Relaxed crystal structures

CaSb2F12 (R-3), relaxed in r2SCAN+rVV10:
{"group": "R-3", "cell": {"a": 5.095, "c": 28.205}, "sites": [["Ca", "3a", 0, 0, 0], ["Sb", "6c", 0, 0, 0.2414], ["F", "18f", 0.3761, 0.0404, 0.0472], ["F", "18f", 0.9819, 0.6519, 0.1243]]}

Ba(AsF6)2 (P-4m2), relaxed in r2SCAN+rVV10:
{"group": "P-4m2", "cell": {"a": 5.972, "c": 6.643}, "sites": [["Ba", "1a", 0, 0, 0], ["As", "2g", 0, 0.5, 0.2849], ["F", "2g", 0, 0.5, 0.5395], ["F", "2g", 0, 0.5, 1.0165], ["F", "8l", 0.2034, 0.2908, 0.2715]]}

Ra(PF6)2 (R-3m), relaxed in r2SCAN+rVV10:
{"group": "R-3m", "cell": {"a": 5.214, "c": 27.637}, "sites": [["Ra", "3a", 0, 0, 0], ["P", "6c", 0, 0, 0.2479], ["F", "18h", 0.1457, 0.8543, 0.2856], ["F", "18h", 0.1479, 0.8521, 0.7818]]}

Ra(PF6)2 (P-4m2), relaxed in r2SCAN+rVV10:
{"group": "P-4m2", "cell": {"a": 6.015, "c": 6.386}, "sites": [["Ra", "1a", 0, 0, 0], ["P", "2g", 0, 0.5, 0.298], ["F", "2g", 0, 0.5, 0.5438], ["F", "2g", 0, 0.5, 0.0363], ["F", "8l", 0.1893, 0.3089, 0.2879]]}

Ba(PF6)2 (P-3m1), relaxed in r2SCAN+rVV10:
{"group": "P-3m1", "cell": {"a": 5.117, "c": 8.741}, "sites": [["Ba", "1a", 0, 0, 0], ["P", "2d", "1/3", "2/3", 0.2677], ["F", "6i", 0.1828, 0.8172, 0.3616], ["F", "6i", 0.4816, 0.5184, 0.1483]]}

Ra(PF6)2 (P-3m1), relaxed in r2SCAN+rVV10:
{"group": "P-3m1", "cell": {"a": 5.22, "c": 8.739}, "sites": [["Ra", "1a", 0, 0, 0], ["P", "2d", "1/3", "2/3", 0.2698], ["F", "6i", 0.1857, 0.8143, 0.3639], ["F", "6i", 0.4789, 0.5211, 0.1507]]}

Ra(PF6)2 (P-1), relaxed in r2SCAN+rVV10:
{"group": "P-1", "cell": {"a": 5.415, "b": 9.325, "c": 9.364, "alpha": 109.09, "beta": 104.6, "gamma": 106.51}, "sites": [["Ra", "2i", 0.0375, 0.2736, 0.2288], ["P", "2i", 0.2897, 0.4217, 0.7004], ["P", "2i", 0.3291, 0.9343, 0.2079], ["F", "2i", 0.0013, 0.178, 0.8978], ["F", "2i", 0.008, 0.3779, 0.5497], ["F", "2i", 0.1397, 0.4686, 0.825], ["F", "2i", 0.198, 0.2379, 0.6737], ["F", "2i", 0.2561, 0.0683, 0.3309], ["F", "2i", 0.3065, 0.0357, 0.089], ["F", "2i", 0.343, 0.9462, 0.7], ["F", "2i", 0.3463, 0.8403, 0.3182], ["F", "2i", 0.387, 0.6194, 0.7211], ["F", "2i", 0.3964, 0.8072, 0.0736], ["F", "2i", 0.4196, 0.5168, 0.1542], ["F", "2i", 0.4448, 0.3934, 0.5701]]}

Ba(PF6)2 (P-1), relaxed in r2SCAN+rVV10:
{"group": "P-1", "cell": {"a": 5.302, "b": 9.305, "c": 9.262, "alpha": 110.61, "beta": 102.99, "gamma": 106.19}, "sites": [["Ba", "2i", 0.0479, 0.276, 0.2253], ["P", "2i", 0.2897, 0.4235, 0.6984], ["P", "2i", 0.3243, 0.9364, 0.2015], ["F", "2i", 0.0096, 0.1785, 0.897], ["F", "2i", 0.0174, 0.3736, 0.539], ["F", "2i", 0.1136, 0.4665, 0.8156], ["F", "2i", 0.2037, 0.2394, 0.6711], ["F", "2i", 0.252, 0.0767, 0.3276], ["F", "2i", 0.2894, 0.0295, 0.0764], ["F", "2i", 0.3452, 0.9424, 0.7151], ["F", "2i", 0.3521, 0.8509, 0.3185], ["F", "2i", 0.3808, 0.6224, 0.7209], ["F", "2i", 0.3886, 0.8023, 0.0634], ["F", "2i", 0.4279, 0.5086, 0.1472], ["F", "2i", 0.4709, 0.4, 0.5762]]}

Ba(PF6)2 (P-1), relaxed in rev-vdW-DF2:
{"group": "P-1", "cell": {"a": 5.34, "b": 9.626, "c": 9.453, "alpha": 111.89, "beta": 100.21, "gamma": 106.13}, "sites": [["Ba", "2i", 0.0263, 0.2666, 0.2101], ["P", "2i", 0.3219, 0.4372, 0.7004], ["P", "2i", 0.3149, 0.9467, 0.2074], ["F", "2i", 0.0131, 0.1637, 0.8853], ["F", "2i", 0.0764, 0.3741, 0.5318], ["F", "2i", 0.1088, 0.4713, 0.8002], ["F", "2i", 0.2535, 0.2612, 0.6832], ["F", "2i", 0.2385, 0.0887, 0.33], ["F", "2i", 0.2872, 0.033, 0.0797], ["F", "2i", 0.3597, 0.9367, 0.7158], ["F", "2i", 0.3359, 0.8676, 0.3251], ["F", "2i", 0.3927, 0.6282, 0.7156], ["F", "2i", 0.3839, 0.811, 0.0711], ["F", "2i", 0.424, 0.482, 0.1346], ["F", "2i", 0.5407, 0.4225, 0.5987]]}

Ba(PF6)2 (Pa-3), relaxed in r2SCAN+rVV10:
{"group": "Pa-3", "cell": {"a": 9.367}, "sites": [["Ba", "4a", 0, 0, 0], ["P", "8c", 0.2168, 0.2168, 0.2168], ["F", "24d", 0.3477, 0.3148, 0.1616], ["F", "24d", 0.0877, 0.1169, 0.2722]]}

Ba(PF6)2 (P-421m), relaxed in r2SCAN+rVV10:
{"group": "P-42_1m", "cell": {"a": 8.545, "c": 5.821}, "sites": [["Ba", "2c", 0, 0.5, 0.1653], ["P", "4e", 0.2048, 0.7048, 0.7354], ["F", "4e", 0.1818, 0.6818, 0.4633], ["F", "4e", 0.2259, 0.7259, 1.011], ["F", "8f", 0.0174, 0.7058, 0.7712], ["F", "8f", 0.2052, 0.8929, 0.7052]]}
